Relaxed structures: amorphous Ge29Si12S59

A learned potential made each cell by melting and quenching, and DFT then relaxed it at 0 K.

A cell of the glass, with its volume free (29 Ge, 59 S and 12 Si atoms), relaxed in r2SCAN+rVV10:
100
Lattice="13.6387 0 0 0 13.6387 0 0 0 13.6387" pbc="T T T"
Ge 1.147 8.68 0.222
Si 11.623 7.309 0.265
S 4.856 12.028 0.271
Ge 5.304 0.593 0.575
S 1.386 1.057 0.625
S 4.997 6.465 0.637
S 7.492 0.76 0.911
Si 3.099 2.319 0.882
S 2.395 4.257 1.173
S 13.073 6.142 1.42
S 9.787 7.397 1.353
Ge 0.058 3.547 1.604
S 4.128 9.312 2.009
S 7.625 10.458 2.083
Ge 3.359 11.542 2.292
S 4.203 1.263 2.406
S 10.338 3.043 2.353
S 10.385 13.063 2.646
S 0.799 9.125 2.711
S 6.855 3.808 2.982
Si 5.789 9.945 3.104
Ge 11.955 9.924 3.109
Si 0.005 7.228 3.231
Ge 7.675 12.583 3.383
Si 10.701 1.304 3.612
Ge 8.862 3.52 3.975
Ge 3.424 6.073 3.974
S 5.14 11.748 4.003
Ge 8.728 9.365 4.094
S 1.075 5.764 4.258
S 11.877 7.762 4.304
S 12.608 1.424 4.539
S 6.468 8.436 4.469
S 3.502 3.691 4.616
Ge 5.748 3.379 4.863
S 9.105 1.577 5.052
S 9.896 5.299 5.053
S 12.362 11.019 5.111
Ge 10.578 12.492 5.123
S 5.676 1.208 5.401
S 8.475 11.348 5.351
Ge 12.18 4.345 5.954
Ge 4.548 8.863 6.105
S 6.886 4.517 6.332
S 3.905 6.587 6.274
S 2.205 0.795 6.475
S 1.019 8.287 6.532
Ge 12.362 8.683 6.641
Ge 11.952 0.683 6.743
Ge 2.768 2.898 6.737
S 9.174 8.321 6.797
Si 9.731 6.296 7.051
Si 5.749 1.407 7.499
S 11.126 2.882 7.539
S 11.813 6.218 7.518
S 1.263 4.274 7.603
Ge 5.462 5.541 7.856
Ge 0.532 0.61 8.045
S 5.792 8.894 8.208
S 5.066 13.17 8.229
S 4.474 3.026 8.252
S 7.687 1.476 8.361
Si 1.528 8.595 8.543
S 2.698 10.425 8.542
S 8.564 5.742 8.726
Ge 12.54 10.417 8.948
Ge 8.311 8.114 9.022
S 7.847 11.458 9.111
Ge 0.445 2.812 9.179
Si 6.906 13.339 9.282
S 10.582 13.441 9.287
S 2.97 7.32 9.504
Si 4.099 9.141 9.51
Ge 11.788 3.75 9.655
S 13.57 8.575 9.888
Ge 0.716 12.522 9.985
S 10.751 9.836 10.297
Ge 9.658 11.73 10.395
Ge 11.266 1.455 10.674
S 1.983 2.817 10.904
S 2.805 13.099 10.924
S 5.159 5.247 11.228
S 6.427 0.162 11.297
S 4.713 9.781 11.455
S 12.99 0.207 11.68
S 9.662 1.961 12.179
S 10.926 6.262 12.177
S 7.6 7.68 12.211
Ge 3.292 11.409 12.232
Ge 0.56 1.995 12.386
Ge 8.301 0.266 12.511
S 9.336 11.948 12.58
Ge 3.401 5.955 12.666
Si 6.367 5.989 12.77
S 4.467 2.159 12.893
S 12.795 3.538 13.045
Si 9.067 6.49 13.188
S 12.5 9.132 13.429
S 1.465 10.973 13.372
S 7.951 4.711 13.462

A cell of the glass, with its volume free (29 Ge, 59 S and 12 Si atoms), relaxed in r2SCAN+rVV10:
100
Lattice="13.6004 0 0 0 13.6004 0 0 0 13.6004" pbc="T T T"
Ge 3.961 2.829 0.289
S 1.37 4.015 0.316
S 11.661 8.041 0.344
S 9.402 4.938 0.429
S 7.333 12.961 0.732
S 6.412 2.686 0.8
Ge 3.886 6.049 1.003
Si 13.197 3.316 1.234
S 7.408 9.596 1.261
S 6.342 6.096 1.38
S 11.279 12.782 1.677
Si 11.601 1.269 1.84
Ge 8.783 6.791 1.804
Si 2.899 9.228 1.821
S 1.119 8.126 2.059
S 12.261 4.945 2.212
Si 10.201 4.292 2.28
S 3.79 4.09 2.444
S 2.343 11.236 2.381
Ge 3.856 0.923 2.747
S 9.876 2.197 2.683
Ge 0.111 10.11 2.739
S 13.463 1.829 2.759
Ge 5.925 10.153 2.839
Ge 6.107 4.084 2.946
S 4.411 8.449 3.072
Ge 4.387 12.083 3.376
S 9.222 5.455 3.722
S 10.755 9.959 3.822
Ge 10.907 12.175 3.805
S 5.79 1.418 4.016
S 7.187 9.529 4.636
S 9.133 13.176 4.65
S 2.58 1.085 4.726
S 12.867 12.762 4.779
S 0.89 9.491 5.221
Si 4.358 1.827 5.545
S 2.563 6.527 5.486
S 12.618 6.618 5.547
S 4.027 11.459 5.515
S 11.118 3.398 5.713
S 4.565 3.966 5.804
Ge 9.859 9.472 5.908
Si 0.847 7.54 6.146
S 7.823 2.36 6.18
Ge 5.848 10.391 6.194
S 0.926 3.351 6.409
Ge 9.001 11.839 6.502
Ge 12.635 4.698 6.683
Ge 2.718 4.723 6.802
Ge 12.407 12.586 6.961
Ge 9.763 2.379 7.206
Si 0.262 10.059 7.201
S 6.944 11.939 7.347
S 4.854 8.779 7.37
S 11.764 10.381 7.441
S 4.691 1.034 7.473
S 6.997 5.78 7.587
S 0.917 12.026 7.731
Ge 10.287 0.011 7.832
Ge 6.5 2.29 8.073
S 0.904 8.285 8.172
Ge 6.435 7.698 8.512
Ge 13.578 2.609 8.641
S 12.618 4.828 8.838
S 2.982 5.247 8.936
S 8.185 8.996 9.064
S 9.387 3.431 9.262
S 7.364 0.607 9.415
Ge 6.939 4.411 9.457
S 10.7 0.214 10.033
Ge 1.915 3.525 10.018
Si 9.035 1.531 10.326
Ge 3.091 13.563 10.395
S 2.328 10.437 10.452
S 5.572 7.574 10.591
S 11.663 8.454 10.708
Ge 0.139 11.386 10.66
S 0.735 0.156 10.908
S 3.546 2.261 10.862
Si 7.217 8.874 10.968
S 6.523 10.785 11.644
Ge 0.79 4.9 11.871
S 12.136 5.097 11.995
S 1.105 7.138 12.025
Si 12.585 7.179 12.18
S 8.848 1.919 12.346
S 8.433 7.721 12.286
Ge 10.295 8.947 12.422
Si 2.566 10.833 12.486
S 4.278 4.863 12.616
Ge 6.703 0.966 12.677
S 9.792 11.077 12.76
S 3.507 12.756 12.784
Ge 6.798 4.706 13.071
S 0.546 11.142 13.171
Ge 1.223 13.562 13.264
S 3.713 9.306 13.444
Si 7.702 11.134 13.407
S 11.982 2.134 13.516

A cell of the glass, with its volume free (29 Ge, 59 S and 12 Si atoms), relaxed in r2SCAN+rVV10:
100
Lattice="13.5806 0 0 0 13.5806 0 0 0 13.5806" pbc="T T T"
Ge 3.741 5.455 0.031
S 12.704 10.257 0.013
S 2.197 3.754 0.181
S 9.493 2.042 0.315
S 4.136 0.715 0.622
Ge 7.211 7.271 0.67
S 9.166 8.798 0.683
S 5.37 4.126 0.892
S 6.912 11.616 0.872
S 13.199 6.617 1.051
Ge 1.498 7.861 1.098
Ge 5.102 9.873 1.111
Si 3.743 2.734 1.239
Ge 10.183 3.919 1.23
Si 0.599 11.086 1.304
S 10.254 12.424 1.649
S 3.4 6.879 1.736
S 12.258 3.375 1.795
S 6.757 1.35 2.451
S 1.474 9.572 2.531
Si 13.096 5.164 2.621
S 6.385 8.497 2.619
S 0.005 12.656 2.63
Si 4.772 0.652 2.663
Ge 8.394 11.528 2.683
S 8.893 5.004 2.766
Ge 8.687 8.971 3.032
Si 11.648 11.93 3.143
S 3.524 2.259 3.34
S 1.336 4.557 3.501
S 4.508 12.278 3.531
S 11.696 9.838 3.636
Ge 7.886 0.165 3.971
S 9.54 1.704 4.267
S 12.03 5.755 4.384
Ge 5.309 5.931 4.398
Ge 8.519 3.672 4.512
S 6.352 3.764 5.11
S 11.138 12.698 5.088
Si 0.42 5.474 5.205
S 1.08 7.492 5.344
S 4.002 8.781 5.282
Si 5.374 12.201 5.533
S 7.217 7.054 5.608
Si 11.453 10.662 5.589
S 6.886 10.649 5.758
S 6.627 0.3 5.889
S 3.984 5.537 6.399
Si 2.904 7.339 6.407
Ge 5.92 8.731 6.374
Ge 13.017 2.555 6.468
S 9.318 4.498 6.457
S 9.94 9.725 6.737
S 13.112 10.415 6.897
S 3.781 12.056 6.877
S 0.75 4.437 6.971
Ge 6.983 5.057 7.122
S 0.996 1.01 7.358
Ge 9.558 2.288 7.641
S 12.112 7.111 7.711
Si 11.677 9.172 7.852
S 4.66 2.602 8.003
S 2.249 8.038 8.322
S 11.573 3.261 8.382
S 6.027 8.431 8.599
Ge 5.199 11.761 8.749
Si 0.366 0.72 9.306
Ge 4.972 0.768 9.361
S 8.654 12.543 9.377
S 12.146 13.181 9.364
Ge 4.021 8.402 9.638
Si 11.519 7.195 9.745
Ge 1.324 11.019 9.712
Ge 7.419 0.778 9.831
S 8.52 2.785 9.769
Ge 4.441 3.72 9.918
S 11.394 9.342 9.96
S 2.655 5.021 10.147
S 9.698 6.145 10.064
S 3.677 10.558 10.344
S 1.879 13.231 10.41
S 0.363 2.506 10.568
Ge 11.595 2.702 10.593
S 5.984 5.24 10.577
S 12.852 6.296 11.109
Ge 4.131 6.372 11.229
Ge 11.188 0.376 11.317
S 4.488 1.956 11.271
Ge 11.045 4.988 11.471
Ge 9.193 12.465 11.64
S 7.386 0.426 12.117
Ge 0.909 10.369 12.175
Ge 1.13 0.935 12.49
Ge 7.768 2.765 12.537
S 1.876 8.314 12.523
S 5.887 8.597 12.749
Ge 7.883 10.199 12.794
S 12.609 0.209 13.005
S 10.009 5.591 13.36
S 2.075 11.817 13.544

A cell of the glass, with its volume free (29 Ge, 59 S and 12 Si atoms), relaxed in r2SCAN+rVV10:
100
Lattice="13.6434 0 0 0 13.6434 0 0 0 13.6434" pbc="T T T"
Si 0.553 7.954 0.028
S 2.575 8.571 0.335
S 4.209 5.603 0.43
S 5.929 8.752 0.438
S 0.531 2.636 0.934
S 6.433 12.404 1.212
S 11.125 4.552 1.264
S 7.744 5.856 1.284
Ge 8.077 8.235 1.259
S 11.904 13.115 1.328
Si 13.276 4.506 1.354
S 4.111 1.572 1.458
Ge 8.168 0.108 1.711
S 13.352 8.917 1.751
Ge 5.92 2.779 1.927
Si 1.723 9.649 1.949
S 1.947 11.802 1.936
Ge 4.699 6.507 2.552
S 9.725 10.583 2.655
Ge 10.186 12.753 2.735
S 7.66 1.898 2.933
S 2.382 6.134 2.948
Ge 5.753 11.656 3.231
Si 11.376 4.497 3.38
Ge 3.167 2.881 3.524
S 5.262 4.25 3.466
S 13.477 4.683 3.476
S 6.455 9.516 3.591
S 2.892 9.217 3.686
Ge 3.28 11.419 3.708
S 0.233 0.623 4.203
S 10.646 2.623 4.164
S 10.306 6.142 4.21
Si 8.251 10.486 4.236
S 4.402 1.185 4.603
S 7.364 12.451 4.605
S 12.956 10.632 4.72
S 10.505 13.198 5.009
Ge 2.335 6.251 5.118
Ge 12.064 1.319 5.356
Ge 0.467 12.37 5.396
Ge 7.753 3.812 5.633
S 2.642 12.086 5.741
S 9.182 9.522 5.813
S 4.308 7.029 5.887
S 0.603 7.427 5.886
S 2.422 4.29 6.237
Si 10.608 5.754 6.31
Ge 11.272 11.131 6.323
Ge 6.931 8.256 6.448
S 12.3 4.439 6.573
Ge 4.448 1.657 6.767
S 8.356 1.666 6.783
S 8.822 5.169 7.195
Si 13.19 6.238 7.31
Ge 5.778 3.72 7.375
S 5.959 10.216 7.435
Ge 7.457 12.983 7.381
Ge 3.955 5.489 7.528
S 11.383 7.389 7.47
S 13.289 12.658 7.501
S 5.239 13.412 7.657
Ge 13.128 1.316 7.756
Ge 2.113 1.494 7.9
S 7.21 7.399 8.615
S 1.649 9.029 8.716
Ge 8.316 2.17 8.959
S 0.455 5.665 9.13
Ge 2.366 6.89 9.052
Si 6.912 9.404 9.117
S 2.504 13.154 9.188
Ge 10.209 12.669 9.366
S 10.198 3.193 9.536
S 6.533 3.378 9.488
S 8.833 10.253 9.557
Ge 11.387 1.297 9.749
S 2.598 2.758 9.766
S 8.146 0.108 9.878
Si 3.084 0.902 10.729
Ge 0.753 12.361 10.782
Si 1.744 9.07 10.86
S 5.803 9.704 10.933
S 3.02 7.355 11.15
S 4.933 0.777 11.644
S 6.527 6.214 11.566
S 2.417 10.948 11.604
S 10.816 11.862 11.593
S 13.459 8.642 11.776
Ge 8.332 10.926 11.771
S 11.887 1.675 12.016
Si 6.725 8.248 12.216
S 1.631 0.488 12.309
Ge 0.508 2.645 12.253
S 8.833 8.579 12.468
Ge 4.101 2.677 12.914
Ge 10.823 13.574 13.055
S 8.782 0.769 13.306
S 6.465 3.261 13.373
Si 6.225 5.47 13.54
S 0.478 5.802 13.511

A cell of the glass, with its volume free (29 Ge, 59 S and 12 Si atoms), relaxed in r2SCAN+rVV10:
100
Lattice="13.6019 0 0 0 13.6019 0 0 0 13.6019" pbc="T T T"
S 3.683 0.293 0.462
Ge 0.4 1.961 0.675
Si 5.733 13.375 0.818
S 5.987 11.277 1.046
Ge 8.37 1.726 1.062
S 7.582 5.642 1.131
Ge 9.683 4.847 1.448
S 1.696 3.698 1.6
Ge 13.521 7.128 1.628
S 10.231 0.199 1.819
S 12.225 3.097 1.818
Ge 10.284 8.311 1.904
S 2.042 7.843 2.033
S 0.634 0.19 2.331
S 6.579 0.935 2.353
S 8.29 8.932 2.507
Ge 2.876 13.596 2.537
Ge 3.912 3.4 2.558
S 11.881 9.629 2.702
Si 10.883 1.887 2.888
S 5.114 8.56 2.853
S 9.127 3.18 3.042
S 10.53 6.328 3.061
Ge 5.175 10.796 3.109
Ge 8.464 11.76 3.285
S 3.079 11.519 3.38
Ge 0.693 3.715 3.737
S 13.531 6.094 3.856
Ge 2.075 6.684 3.911
S 3.558 1.491 3.986
Ge 8.494 7.266 4.267
Ge 10.506 10.591 4.315
S 2.882 4.616 4.417
S 5.779 5.738 4.435
S 6.637 11.085 4.736
S 11.725 1.649 4.837
Si 4.967 7.707 4.784
Ge 0.536 0.898 4.929
S 8.69 0.072 4.954
S 0.36 12.245 5.509
S 2.991 7.863 5.577
Ge 6.411 0.134 5.685
S 9.874 8.906 5.744
S 6.673 2.732 5.823
Ge 11.81 11.928 5.914
Ge 10.466 0.362 6.401
S 11.835 4.741 6.41
Si 6.369 6.008 6.499
S 6.189 8.169 6.466
S 13.336 8.026 6.554
S 8.38 5.665 6.943
Ge 8.761 3.303 7.034
Si 11.48 8.855 7.223
S 3.827 11.845 7.441
Si 12.56 6.357 7.627
S 13.513 1.801 7.775
Ge 5.701 3.014 7.784
S 4.894 5.117 7.791
S 11.664 10.829 7.913
S 6.946 13.361 7.983
Si 12.562 3.652 8.112
S 3.988 1.68 8.229
Si 4.92 13.354 8.501
S 11.005 7.381 8.676
Ge 11.595 0.887 8.875
S 0.225 5.207 8.895
S 7.498 3.036 9.148
S 10.925 3.096 9.36
S 5.444 9.471 9.422
Si 3.853 10.956 9.402
S 1.91 10.206 9.65
Ge 6.856 5.222 10.166
S 8.873 9.062 10.334
S 9.218 12.454 10.307
S 3.469 6.623 10.433
S 4.512 12.663 10.51
S 12.029 10.073 11.043
Ge 6.85 9.646 11.122
Si 10.06 10.633 11.179
S 2.34 3.312 11.439
S 9.095 5.389 11.441
S 5.539 3.865 11.54
Ge 0.037 3.094 11.688
Si 3.712 4.918 11.714
Ge 1.528 10.088 11.939
Ge 7.634 11.921 11.896
Si 2.881 7.528 12.287
S 0.785 7.905 12.252
S 12.618 13.284 12.324
Ge 10.446 0.1 12.635
S 6.82 0.28 12.616
S 12.645 4.963 12.62
S 6.52 8.091 12.71
S 3.608 9.488 12.747
Ge 10.623 3.851 12.782
Ge 8.367 6.826 12.998
Ge 12.905 11.06 13.039
S 9.449 11.242 13.212
S 10.39 7.791 13.361
S 3.573 5.976 13.571

A cell of the glass, with its volume free (29 Ge, 59 S and 12 Si atoms), relaxed in r2SCAN+rVV10:
100
Lattice="13.5894 0 0 0 13.5894 0 0 0 13.5894" pbc="T T T"
S 10.435 1.284 0.286
S 2.019 4.14 0.65
Ge 12.278 13.562 0.595
S 5.467 4.983 0.672
S 8.463 6.818 0.712
Si 7.624 8.799 0.654
Ge 2.418 0.602 0.794
Ge 10.993 9.986 0.821
Si 1.844 6.266 1.08
Ge 13.322 3.329 1.246
S 13.434 7.045 1.201
S 5.341 11.78 1.622
Si 6.613 6.424 1.721
S 5.782 8.391 1.678
S 2.168 9.9 1.686
S 8.711 10.29 1.691
S 0.194 0.98 1.973
Ge 3.072 11.959 1.98
S 7.962 2.969 2.122
S 11.357 12.109 2.124
Ge 3.734 4.285 2.434
S 2.924 6.454 2.862
S 5.032 1.209 3.38
S 13.46 4.228 3.403
Si 5.834 12.786 3.413
S 7.905 13.295 3.549
Si 7.093 1.683 3.591
Si 8.149 4.24 3.82
S 6.852 5.95 3.806
S 10.61 1.476 3.897
Ge 12.807 11.347 3.854
S 10.104 5.091 4.044
Ge 11.639 3.437 4.304
S 10.89 9.895 4.491
Ge 3.059 11.679 4.507
S 0.608 8.358 4.976
S 5.217 11.736 5.159
S 7.459 2.891 5.32
S 1.869 13.422 5.3
Si 11.122 1.069 5.923
Ge 2.086 9.828 5.938
S 12.01 12.644 5.938
S 1.807 5.037 5.961
S 12.544 2.608 6.237
Ge 11.325 7.998 6.191
Si 10.549 11.042 6.271
Si 1.391 7.07 6.509
S 8.856 7.868 6.655
S 8.59 11.408 6.751
S 3.222 8.111 6.917
Ge 3.968 4.928 7.175
S 9.568 1.077 7.332
S 3.308 2.534 7.296
S 10.532 5.024 7.438
Ge 1.797 12.929 7.491
S 6.979 5.304 7.745
S 1.069 10.814 7.689
S 11.358 9.832 7.847
Si 8.885 6.18 8.002
S 0.038 6.986 8.129
Ge 1.332 3.834 8.153
Ge 8.888 9.665 8.372
S 3.79 12.938 8.475
S 0.362 0.655 8.563
S 6.302 1.72 8.694
Si 4.18 1.414 8.952
Ge 11.773 4.057 9.126
S 2.896 5.202 9.318
Ge 10.516 0.545 9.376
S 5.613 8.087 9.489
Ge 12.609 12.596 9.577
Si 6.651 6.269 9.65
Ge 1.75 7.28 9.786
S 8.755 6.688 10.067
S 10.056 2.651 10.327
S 8.8 13.016 10.335
Ge 6.953 0.676 10.55
S 3.431 2.063 10.791
S 5.718 4.885 10.903
Ge 11.55 5.712 11.057
S 5.599 12.666 11.153
S 0.321 5.923 11.42
S 13.396 2.193 11.812
S 11.141 7.815 11.816
Ge 5.418 8.25 11.875
S 4.004 10.165 11.873
Ge 13.332 13.446 11.927
S 0.448 9.65 12.12
Ge 11.267 2.599 12.296
S 7.517 9.568 12.278
Ge 4.504 0.71 12.417
S 6.769 1.853 12.481
Ge 7.257 4.273 12.511
S 10.639 11.183 12.489
S 1.805 12.841 12.534
Ge 13.196 7.684 12.642
S 10.928 4.667 12.976
S 2.875 7.124 13.011
Ge 2.444 9.335 13.131
Ge 8.475 11.77 13.125
